Relaxed crystal structures

Bi14O20(SO4) (Cm), relaxed in r2SCAN:
{"group": "Cm", "cell": {"a": 12.327, "b": 17.25, "c": 8.71, "beta": 134.94}, "sites": [["Bi", "2a", 0, 0, 0], ["Bi", "2a", 0.1094, 0, 0.682], ["Bi", "2a", 0.3404, 0, 0.5667], ["Bi", "2a", 0.7677, 0, 0.106], ["Bi", "4b", 0.0534, 0.1566, 0.3427], ["Bi", "4b", 0.1584, 0.3317, 0.7384], ["Bi", "4b", 0.2538, 0.169, 0.14], ["Bi", "4b", 0.3504, 0.3288, 0.5257], ["Bi", "4b", 0.4469, 0.1702, 0.9328], ["S", "2a", 0.5144, 0, 0.3302], ["O", "2a", 0.3479, 0, 0.1238], ["O", "2a", 0.5294, 0, 0.5165], ["O", "4b", 0.0499, 0.3778, 0.8315], ["O", "4b", 0.0508, 0.1225, 0.8353], ["O", "4b", 0.088, 0.4295, 0.3417], ["O", "4b", 0.1309, 0.2449, 0.1596], ["O", "4b", 0.176, 0.0773, 0.2791], ["O", "4b", 0.2311, 0.0787, 0.6422], ["O", "4b", 0.304, 0.2434, 0.6623], ["O", "4b", 0.2991, 0.2556, 0.0043], ["O", "4b", 0.3718, 0.423, 0.0338], ["O", "4b", 0.427, 0.4219, 0.3909], ["O", "4b", 0.4803, 0.256, 0.5119]]}

Bi6O8S (R-3), relaxed in r2SCAN:
{"group": "R-3", "cell": {"a": 6.885, "c": 20.487}, "sites": [["Bi", "18f", 0.0004, 0.3203, 0.428], ["O", "6c", 0, 0, 0.404], ["O", "18f", 0.0529, 0.6417, 0.8002], ["S", "3a", 0, 0, 0]]}

Bi6O8S (C2/m), relaxed in r2SCAN:
{"group": "C2/m", "cell": {"a": 7.946, "b": 7.828, "c": 9.585, "beta": 107.56}, "sites": [["Bi", "4i", 0.2675, 0, 0.517], ["Bi", "8j", 0.0982, 0.2429, 0.7846], ["O", "4i", 0.0736, 0, 0.6704], ["O", "4i", 0.4449, 0, 0.3435], ["O", "8j", 0.1834, 0.2588, 0.3318], ["S", "2a", 0, 0, 0]]}
